Relaxed crystal structures

TaNbO5 (Pnma), relaxed in HSE06:
{"group": "Pnma", "cell": {"a": 12.263, "b": 5.687, "c": 7.121}, "sites": [["Ta", "4c", 0.1551, 0.25, 0.4675], ["Nb", "4c", 0.4447, 0.25, 0.6494], ["O", "4a", 0, 0, 0], ["O", "4c", 0.0756, 0.25, 0.6882], ["O", "4c", 0.3036, 0.25, 0.5195], ["O", "8d", 0.1203, 0.5106, 0.331]]}

LiScSiO4 (Pnma), relaxed in HSE06:
{"group": "Pnma", "cell": {"a": 10.43, "b": 5.968, "c": 4.808}, "sites": [["Li", "4a", 0, 0, 0], ["Sc", "4c", 0.2256, 0.25, 0.4942], ["Si", "4c", 0.4089, 0.25, 0.9326], ["O", "4c", 0.052, 0.25, 0.6965], ["O", "4c", 0.3994, 0.25, 0.2656], ["O", "8d", 0.1684, 0.5397, 0.2839]]}

CaMgSiO4 (Pnma), relaxed in HSE06:
{"group": "Pnma", "cell": {"a": 11.13, "b": 6.365, "c": 4.817}, "sites": [["Ca", "4c", 0.2233, 0.25, 0.4791], ["Mg", "4a", 0, 0, 0], ["Si", "4c", 0.4192, 0.25, 0.9102], ["O", "4c", 0.0511, 0.25, 0.7477], ["O", "4c", 0.4227, 0.25, 0.2457], ["O", "8d", 0.1467, 0.545, 0.2719]]}

LiTmSiO4 (Pnma), relaxed in HSE06:
{"group": "Pnma", "cell": {"a": 10.742, "b": 6.214, "c": 4.886}, "sites": [["Li", "4a", 0, 0, 0], ["Tm", "4c", 0.223, 0.25, 0.4776], ["Si", "4c", 0.4123, 0.25, 0.9143], ["O", "4c", 0.051, 0.25, 0.7142], ["O", "4c", 0.4023, 0.25, 0.242], ["O", "8d", 0.1623, 0.5458, 0.2713]]}

LiTmSiO4 (Pnma), relaxed in r2SCAN:
{"group": "Pnma", "cell": {"a": 10.709, "b": 6.211, "c": 4.88}, "sites": [["Li", "4a", 0, 0, 0], ["Tm", "4c", 0.2232, 0.25, 0.476], ["Si", "4c", 0.413, 0.25, 0.9137], ["O", "4c", 0.052, 0.25, 0.7167], ["O", "4c", 0.4037, 0.25, 0.2422], ["O", "8d", 0.1621, 0.5455, 0.2705]]}

Ca2SiO4 (Pnma), relaxed in HSE06:
{"group": "Pnma", "cell": {"a": 11.253, "b": 6.753, "c": 5.077}, "sites": [["Ca", "4a", 0, 0, 0], ["Ca", "4c", 0.2194, 0.25, 0.4918], ["Si", "4c", 0.4041, 0.25, 0.9268], ["O", "4c", 0.0389, 0.25, 0.7029], ["O", "4c", 0.4072, 0.25, 0.2467], ["O", "8d", 0.1615, 0.5559, 0.2967]]}

NaLuGeO4 (Pnma), relaxed in HSE06:
{"group": "Pnma", "cell": {"a": 11.283, "b": 6.366, "c": 5.246}, "sites": [["Na", "4a", 0, 0, 0], ["Lu", "4c", 0.2233, 0.25, 0.4946], ["Ge", "4c", 0.4017, 0.25, 0.052], ["O", "4c", 0.046, 0.25, 0.3305], ["O", "4c", 0.3884, 0.25, 0.7246], ["O", "8d", 0.1755, 0.5414, 0.7066]]}

LiMgAsO4 (Pnma), relaxed in HSE06:
{"group": "Pnma", "cell": {"a": 10.434, "b": 5.969, "c": 4.868}, "sites": [["Li", "4a", 0, 0, 0], ["Mg", "4c", 0.2253, 0.25, 0.4931], ["As", "4c", 0.4058, 0.25, 0.9336], ["O", "4c", 0.0542, 0.25, 0.7022], ["O", "4c", 0.402, 0.25, 0.2766], ["O", "8d", 0.1702, 0.5321, 0.2802]]}

LiScGeO4 (Pnma), relaxed in HSE06:
{"group": "Pnma", "cell": {"a": 10.669, "b": 5.991, "c": 4.964}, "sites": [["Li", "4a", 0, 0, 0], ["Sc", "4c", 0.2285, 0.25, 0.4943], ["Ge", "4c", 0.41, 0.25, 0.05], ["O", "4c", 0.0576, 0.25, 0.3016], ["O", "4c", 0.403, 0.25, 0.7031], ["O", "8d", 0.173, 0.5304, 0.7125]]}

CaMgGeO4 (Pnma), relaxed in HSE06:
{"group": "Pnma", "cell": {"a": 11.275, "b": 6.385, "c": 4.994}, "sites": [["Ca", "4c", 0.2252, 0.25, 0.4883], ["Mg", "4a", 0, 0, 0], ["Ge", "4c", 0.4198, 0.25, 0.9207], ["O", "4c", 0.0569, 0.25, 0.7552], ["O", "4c", 0.4207, 0.25, 0.268], ["O", "8d", 0.1473, 0.5325, 0.2647]]}

Mg2GeO4 (Pnma), relaxed in HSE06:
{"group": "Pnma", "cell": {"a": 10.31, "b": 6.029, "c": 4.911}, "sites": [["Mg", "4a", 0, 0, 0], ["Mg", "4c", 0.2241, 0.25, 0.493], ["Ge", "4c", 0.4055, 0.25, 0.9356], ["O", "4c", 0.0595, 0.25, 0.7287], ["O", "4c", 0.4082, 0.25, 0.2879], ["O", "8d", 0.1642, 0.5215, 0.2674]]}

PbGaO(BO3) (Pnma), relaxed in HSE06:
{"group": "Pnma", "cell": {"a": 7.241, "b": 5.909, "c": 8.158}, "sites": [["Pb", "4c", 0.0821, 0.25, 0.3597], ["Ga", "4a", 0, 0, 0], ["B", "4c", 0.2748, 0.25, 0.7627], ["O", "4c", 0.1709, 0.25, 0.9035], ["O", "4c", 0.4054, 0.25, 0.3822], ["O", "8d", 0.1715, 0.5484, 0.1922]]}

SrGaO(BO3) (Pnma), relaxed in HSE06:
{"group": "Pnma", "cell": {"a": 6.157, "b": 5.908, "c": 8.939}, "sites": [["Sr", "4c", -0.0112, 0.25, 0.3503], ["Ga", "4a", 0, 0, 0], ["B", "4c", 0.285, 0.25, 0.7591], ["O", "4c", 0.2317, 0.25, 0.9119], ["O", "4c", 0.3761, 0.25, 0.4104], ["O", "8d", 0.1868, 0.5468, 0.1871]]}
